Relaxed point defects in SrNd2Co2Si3O12 (I41/acd)

Each is one defect in a periodic cell, named by the atoms that it adds and removes. Nearby atoms may have rearranged, and its site needn't be the most stable one. Unless it was free, the lattice is the bulk crystal's, which may come from another functional.

One O vacancy (Co8Nd8O47Si12Sr4), relaxed in r2SCAN+U:
79
Lattice="6.1788 6.1788 -6.2117 6.1788 6.1788 6.2117 6.1788 -6.1788 6.2117" pbc="T T T"
O 7.295 3.772 -3.664
Nd 7.664 6.177 -3.114
O 9.729 5.065 -2.478
O 5.634 5.609 -1.972
Sr 6.168 3.098 -1.566
O 8.686 2.552 -1.143
O 3.669 3.644 -1.141
O 9.829 8.725 -1.139
O 11.668 4.203 -0.563
O 8.126 6.64 -0.621
Co 6.177 0.012 -0.012
Si 9.263 1.512 -0.009
Nd 3.075 1.599 -0.027
Nd 9.268 4.583 0.005
Co 6.181 6.181 0.046
Si 9.253 7.689 -0.002
O 5.496 1.975 0.534
O 6.835 4.231 0.543
O 11.673 10.393 0.533
O 1.962 -0.46 0.623
O 8.148 0.464 0.627
O 10.379 6.648 0.618
O 9.842 2.543 1.129
Si 6.168 3.094 1.545
Si 12.353 9.27 1.54
Sr 12.349 3.093 1.55
O 5.635 -0.57 1.963
O 11.811 0.578 1.96
O 12.891 5.604 1.962
O 8.812 5.068 2.44
O 9.727 -1.112 2.466
O 3.548 1.117 2.463
O 7.294 2.417 2.545
O 11.231 8.592 2.542
O 5.044 3.765 2.552
Si 7.705 6.239 2.99
Si 4.595 0.005 3.1
Nd 7.672 0.011 3.102
Si 10.778 0.004 3.102
Co 9.26 3.104 3.098
Nd 10.841 6.176 3.107
Si 13.927 6.185 3.096
Co 15.438 9.267 3.099
O 7.296 -2.402 3.648
O 13.476 2.405 3.65
O 9.732 1.123 3.738
O 11.232 3.757 3.663
O 14.983 5.07 3.727
O 8.815 7.303 3.729
O 5.634 0.583 4.235
O 6.707 5.628 4.194
O 12.896 6.761 4.235
Si 6.179 -3.096 4.649
Sr 6.179 3.101 4.647
Si 12.36 3.083 4.661
O 8.682 3.636 5.069
O 8.156 -0.455 5.578
O 10.381 5.718 5.576
O 16.556 6.644 5.563
O 6.855 -4.209 5.663
O 11.697 1.959 5.687
O 13.038 4.213 5.657
Si 9.27 -1.506 6.209
Co 6.173 0.004 6.205
Nd 9.264 1.605 6.207
Nd 15.447 4.584 6.209
Si 9.259 4.675 6.203
O 6.857 1.973 6.745
O 10.391 -0.457 6.85
O 8.688 -2.543 7.341
O 14.839 2.541 7.344
O 9.84 3.64 7.341
Sr 12.343 3.136 7.759
O 8.798 1.121 8.672
Co 9.26 -3.093 9.31
Nd 10.858 -0.017 9.307
Co 15.442 3.087 9.312
O 11.254 2.386 9.838
Co 12.354 0.003 12.399
